Relaxed structures: Pm-3m Ba3SnO(110) on Immm Nb3B4(001)

3 cells of Ba3SnO(110) on 12 of Nb3B4(001), with [1-11] along [100]; the film is strained by +0.1% and −0.9% in the plane and +0.4% along its normal. The learned potential PET-MAD placed the film on the substrate, for up to three pairs of terminations. DFT then relaxed up to 6 Å on each side of the interface, with the rest of the substrate held and the rest of the film rigid, and the same atoms of each slab alone.

The interface (96 B, 27 Ba, 72 Nb, 9 O and 9 Sn atoms), relaxed in r2SCAN+rVV10:
213
Lattice="9.4232 0 0 0 13.1929 0 0 0 40.32" pbc="T T F"
Nb 3.139 1.648 7.434
Nb 6.28 1.648 7.434
Nb 9.422 1.648 7.434
Nb 3.139 4.947 7.434
Nb 6.28 4.947 7.434
Nb 9.422 4.947 7.434
Nb 3.139 8.245 7.434
Nb 6.28 8.245 7.434
Nb 9.422 8.245 7.434
Nb 3.139 11.543 7.434
Nb 6.28 11.543 7.434
Nb 9.422 11.543 7.434
B 1.569 3.294 8.139
B 4.71 3.294 8.139
B 7.851 3.294 8.139
B 1.569 6.593 8.139
B 4.71 6.593 8.139
B 7.851 6.593 8.139
B 1.569 9.891 8.139
B 4.71 9.891 8.139
B 7.851 9.891 8.139
B 1.569 13.189 8.139
B 4.71 13.189 8.139
B 7.851 13.189 8.139
B 3.139 3.296 9.08
B 6.28 3.296 9.08
B 9.421 3.296 9.08
B 3.139 6.595 9.08
B 6.28 6.595 9.08
B 9.421 6.595 9.08
B 3.139 9.893 9.08
B 6.28 9.893 9.08
B 9.421 9.893 9.08
B 3.139 13.191 9.08
B 6.28 13.191 9.08
B 9.421 13.191 9.08
Nb 1.568 1.648 9.982
Nb 4.709 1.648 9.982
Nb 7.85 1.648 9.982
Nb 1.568 4.946 9.982
Nb 4.709 4.946 9.982
Nb 7.85 4.946 9.982
Nb 1.568 8.244 9.982
Nb 4.709 8.244 9.982
Nb 7.85 8.244 9.982
Nb 1.568 11.543 9.982
Nb 4.709 11.543 9.982
Nb 7.85 11.543 9.982
B 3.138 -0.001 10.882
B 6.279 -0.001 10.882
B 9.42 -0.001 10.882
B 3.138 3.297 10.882
B 6.279 3.297 10.882
B 9.42 3.297 10.882
B 3.138 6.596 10.882
B 6.279 6.596 10.882
B 9.42 6.596 10.882
B 3.138 9.894 10.882
B 6.279 9.894 10.882
B 9.42 9.894 10.882
B 1.569 0 11.835
B 4.71 0 11.835
B 7.851 0 11.835
B 1.569 3.299 11.835
B 4.71 3.299 11.835
B 7.851 3.299 11.835
B 1.569 6.597 11.835
B 4.71 6.597 11.835
B 7.851 6.597 11.835
B 1.569 9.895 11.835
B 4.71 9.895 11.835
B 7.851 9.895 11.835
Nb 0 1.649 12.568
Nb 3.141 1.649 12.568
Nb 6.282 1.649 12.568
Nb 0 4.947 12.568
Nb 3.141 4.947 12.568
Nb 6.282 4.947 12.568
Nb 0 8.245 12.568
Nb 3.141 8.245 12.568
Nb 6.282 8.245 12.568
Nb 0 11.544 12.568
Nb 3.141 11.544 12.568
Nb 6.282 11.544 12.568
Nb 1.57 0 14.396
Nb 4.712 0 14.396
Nb 7.853 0 14.396
Nb 1.57 3.298 14.396
Nb 4.712 3.298 14.396
Nb 7.853 3.298 14.396
Nb 1.57 6.596 14.396
Nb 4.712 6.596 14.396
Nb 7.853 6.596 14.396
Nb 1.57 9.895 14.396
Nb 4.712 9.895 14.396
Nb 7.853 9.895 14.396
B 3.139 1.649 15.138
B 6.281 1.647 15.144
B 9.422 1.651 15.143
B 0.003 4.947 15.146
B 6.283 4.951 15.145
B 0.003 8.244 15.147
B 3.143 8.243 15.143
B 6.282 8.246 15.147
B -0.001 11.544 15.135
B 3.142 11.542 15.146
B 6.281 11.544 15.142
B 3.139 4.949 15.152
B 1.569 1.649 16.097
B 4.71 1.647 16.1
B 7.848 1.649 16.1
B 1.571 4.949 16.111
B 7.857 4.947 16.105
B 4.712 4.952 16.102
B 1.577 8.242 16.105
B 4.712 8.244 16.106
B 7.855 8.247 16.099
B 1.57 11.543 16.094
B 4.713 11.541 16.102
B 7.849 11.543 16.096
Nb 3.136 0.009 17.004
Nb 0.005 3.303 17.021
Nb 3.138 3.29 17.015
Nb 6.278 3.305 16.999
Nb 0.008 6.584 17.016
Nb 3.144 6.61 17.027
Nb 6.285 6.595 17.01
Nb 0.004 9.904 16.997
Nb 3.147 9.877 17.014
Nb 6.283 9.902 17.014
Nb 0 13.184 16.998
Nb 6.277 13.179 17.013
B 1.569 1.636 17.937
B 4.705 1.634 17.942
B 7.832 1.644 17.931
B 7.862 4.944 17.948
B 4.721 4.953 17.935
B 7.863 8.248 17.928
B 1.566 11.54 17.928
B 4.71 11.547 17.94
B 7.848 11.542 17.933
B 1.564 4.942 17.974
B 4.71 8.245 17.963
B 1.587 8.257 17.956
B 0.001 1.638 18.788
B 3.119 1.636 18.84
B 3.134 4.957 18.808
B 0.014 8.241 18.827
B 6.285 8.268 18.8
B 3.121 11.538 18.817
B 9.418 11.567 18.81
B 6.259 1.638 18.879
B 0.012 4.933 18.913
B 6.293 4.94 18.852
B 3.154 8.245 18.904
B 6.29 11.546 18.894
Nb 4.666 3.321 19.542
Nb 1.545 0 19.612
Nb 7.869 0.022 19.572
Nb 7.868 3.256 19.557
Nb 1.575 6.602 19.628
Nb 4.749 6.576 19.634
Nb 7.861 6.635 19.569
Nb 1.538 9.919 19.581
Nb 4.71 9.911 19.599
Nb 7.909 9.873 19.576
Nb 4.653 13.166 19.582
Nb 1.588 3.251 19.655
Sn 6.354 8.26 21.506
Sn 9.333 1.562 21.622
Sn 3.17 4.962 21.57
Ba 9.153 5.066 22.331
Ba 6.734 11.733 22.317
Ba 5.826 2.549 22.367
Ba 3.151 8.507 22.428
Ba 2.749 12.818 23.145
Ba 9.22 8.81 23.444
O 4.666 1.219 24.092
O 1.913 10.434 24.095
O 8.475 6.548 24.258
Ba 6.404 6.999 25.444
Ba 3.397 2.813 25.603
Ba 6.363 0.664 25.813
Ba 3.457 9.674 25.878
Ba 0.216 5.297 25.964
Ba 0.391 11.528 25.965
Ba 0.326 1.709 27.765
O 1.894 3.914 27.767
Sn 6.597 3.908 27.767
Ba 3.467 6.107 27.765
Sn 0.314 8.306 27.767
O 5.035 8.312 27.767
Ba 6.608 10.504 27.765
Sn 3.455 12.703 27.767
O 8.176 12.709 27.767
Ba 6.433 0.728 29.486
Ba 0.151 5.126 29.486
Ba 3.292 9.524 29.486
Ba 3.344 2.885 29.881
Ba 6.485 7.282 29.881
Ba 0.202 11.68 29.881
Sn 0.231 1.764 31.448
Sn 3.372 6.162 31.448
Sn 6.513 10.559 31.448
O 5.325 1.524 31.67
O 8.466 5.922 31.67
O 2.184 10.319 31.67
Ba 6.47 3.997 31.795
Ba 0.188 8.394 31.795
Ba 3.329 12.792 31.795
Ba 7.01 0.321 33.119
Ba 0.728 4.719 33.119
Ba 3.869 9.117 33.119

The strained slab of Pm-3m Ba3SnO(110) alone (27 Ba, 9 O and 9 Sn atoms), relaxed in r2SCAN+rVV10:
45
Lattice="9.4232 0 0 0 13.1929 0 0 0 24" pbc="T T F"
Ba 7.033 0.209 6.609
Ba 0.748 4.609 6.61
Ba 3.881 9.01 6.612
Ba 6.426 3.92 7.997
Ba 0.138 8.317 7.996
Ba 3.29 12.723 7.999
O 5.357 1.416 8.053
O 8.496 5.817 8.054
O 2.209 10.217 8.059
Sn 0.216 1.68 8.374
Sn 3.356 6.077 8.374
Sn 6.495 10.474 8.373
Ba 3.353 2.779 10.045
Ba 6.492 7.174 10.042
Ba 0.216 11.571 10.034
Ba 6.457 0.61 10.204
Ba 0.172 5.01 10.203
Ba 3.311 9.407 10.204
Ba 0.307 1.621 12.027
O 1.876 3.826 12.029
Sn 6.578 3.82 12.029
Ba 3.448 6.018 12.027
Sn 0.296 8.217 12.029
O 5.017 8.223 12.029
Ba 6.589 10.416 12.027
Sn 3.437 12.615 12.029
O 8.158 12.621 12.029
Ba 6.414 0.64 13.748
Ba 0.132 5.038 13.748
Ba 3.273 9.435 13.748
Ba 3.325 2.796 14.143
Ba 6.466 7.194 14.143
Ba 0.184 11.592 14.143
Sn 0.212 1.676 15.711
Sn 3.353 6.074 15.711
Sn 6.494 10.471 15.711
O 5.307 1.436 15.932
O 8.448 5.833 15.932
O 2.166 10.231 15.932
Ba 6.452 3.909 16.058
Ba 0.17 8.306 16.058
Ba 3.311 12.704 16.058
Ba 6.991 0.233 17.382
Ba 0.709 4.631 17.382
Ba 3.85 9.028 17.382
